Relaxed structures: Pb(111) on Ta-ended TaN(0001) (ε-TaN structure)

The metal film is strained to fit the substrate, and the learned potential PET-MAD placed it. DFT then relaxed the substrate's upper half and the film's two nearest planes, with the rest of the film rigid.

The strained film alone (36 Pb atoms), relaxed in r2SCAN+rVV10:
36
Lattice="10.378 0 0 -5.189 8.9876 0 0 0 29.6168" pbc="T T F"
Pb 0.863 1.473 15.326
Pb 4.295 1.513 15.308
Pb 7.743 1.517 15.308
Pb -0.858 4.496 15.316
Pb 6.029 4.503 15.329
Pb -2.643 7.481 15.295
Pb 0.84 7.525 15.33
Pb 4.29 7.46 15.312
Pb 2.556 4.483 15.354
Pb -0.896 2.498 18.025
Pb 2.573 2.51 18.041
Pb 6.021 2.518 18.028
Pb -2.625 5.504 18.022
Pb 0.811 5.496 18.049
Pb -4.36 8.502 18.031
Pb -0.901 8.507 18.02
Pb 2.558 8.49 18.029
Pb 4.285 5.503 18.057
Pb 2.543 0.519 21.049
Pb 6.002 0.519 21.049
Pb 9.461 0.519 21.049
Pb 0.813 3.515 21.049
Pb 4.272 3.515 21.049
Pb 7.732 3.515 21.049
Pb -0.917 6.511 21.049
Pb 2.543 6.511 21.049
Pb 6.002 6.511 21.049
Pb 0.813 1.518 23.909
Pb 4.272 1.518 23.909
Pb 7.732 1.518 23.909
Pb -0.917 4.513 23.909
Pb 2.543 4.513 23.909
Pb 6.002 4.513 23.909
Pb -2.646 7.509 23.909
Pb 0.813 7.509 23.909
Pb 4.272 7.509 23.909

The substrate's slab alone (36 N and 36 Ta atoms), relaxed in r2SCAN+rVV10:
72
Lattice="10.378 0 0 -5.189 8.9876 0 0 0 29.6168" pbc="T T F"
Ta 0 0 5.5
N 1.933 0 5.515
Ta 5.189 0 5.5
N 7.122 0 5.515
N -0.967 1.674 5.515
N 4.222 1.674 5.515
N 1.627 2.819 5.515
N 6.816 2.819 5.515
Ta -2.595 4.494 5.5
N -0.662 4.494 5.515
Ta 2.594 4.494 5.5
N 4.527 4.494 5.515
N -3.561 6.168 5.515
N 1.628 6.168 5.515
N -0.967 7.313 5.515
N 4.222 7.313 5.515
Ta 2.594 1.498 6.701
Ta 7.783 1.498 6.701
Ta 0 2.996 6.701
Ta 5.189 2.996 6.701
Ta 0 5.992 6.701
Ta 5.189 5.992 6.701
Ta -2.595 7.49 6.701
Ta 2.594 7.49 6.701
Ta 0 0 8.281
N 2.038 0 8.281
Ta 5.189 0 8.281
N 7.227 0 8.281
N -1.019 1.765 8.281
N 4.17 1.765 8.281
N 1.576 2.729 8.281
N 6.765 2.729 8.281
Ta -2.595 4.494 8.281
N -0.557 4.494 8.281
Ta 2.595 4.494 8.281
N 4.632 4.494 8.281
N -3.613 6.259 8.281
N 1.576 6.259 8.281
N -1.019 7.223 8.281
N 4.17 7.223 8.281
Ta 2.594 1.498 9.713
Ta 7.783 1.498 9.713
Ta 0 2.995 9.713
Ta 5.189 2.995 9.713
Ta 0 5.992 9.713
Ta 5.189 5.992 9.713
Ta -2.595 7.489 9.713
Ta 2.594 7.489 9.713
Ta 0 0 11.213
N 2.029 0 11.165
Ta 5.189 0 11.213
N 7.218 0 11.165
N -1.015 1.757 11.165
N 4.174 1.757 11.165
N 1.58 2.736 11.166
N 6.769 2.736 11.166
Ta -2.594 4.494 11.213
N -0.565 4.494 11.165
Ta 2.595 4.494 11.213
N 4.624 4.494 11.165
N -3.609 6.251 11.165
N 1.58 6.251 11.165
N -1.015 7.23 11.166
N 4.174 7.23 11.166
Ta 2.595 1.498 12.582
Ta 7.784 1.498 12.582
Ta -0.001 2.997 12.582
Ta 5.188 2.997 12.582
Ta 0.001 5.992 12.582
Ta 5.19 5.992 12.582
Ta -2.595 7.49 12.582
Ta 2.594 7.49 12.582

The strained film alone (36 Pb atoms), relaxed in r2SCAN+rVV10:
36
Lattice="10.378 0 0 -5.189 8.9876 0 0 0 29.6168" pbc="T T F"
Pb 0.936 1.45 14.874
Pb 4.395 1.45 14.874
Pb 7.855 1.45 14.874
Pb -0.794 4.446 14.874
Pb 2.666 4.446 14.874
Pb 6.125 4.446 14.874
Pb -2.523 7.442 14.874
Pb 0.936 7.442 14.874
Pb 4.395 7.442 14.874
Pb -0.788 2.448 17.605
Pb 2.671 2.448 17.605
Pb 6.131 2.448 17.605
Pb -2.518 5.444 17.605
Pb 0.942 5.444 17.605
Pb 4.401 5.444 17.605
Pb -4.247 8.44 17.605
Pb -0.788 8.44 17.605
Pb 2.671 8.44 17.605
Pb 2.666 0.452 20.621
Pb 6.125 0.452 20.621
Pb 9.585 0.452 20.621
Pb 0.936 3.448 20.621
Pb 4.396 3.448 20.621
Pb 7.855 3.448 20.621
Pb -0.793 6.444 20.621
Pb 2.666 6.444 20.621
Pb 6.125 6.444 20.621
Pb 0.936 1.451 23.481
Pb 4.396 1.451 23.481
Pb 7.855 1.451 23.481
Pb -0.794 4.447 23.481
Pb 2.666 4.447 23.481
Pb 6.125 4.447 23.481
Pb -2.523 7.443 23.481
Pb 0.936 7.443 23.481
Pb 4.396 7.443 23.481
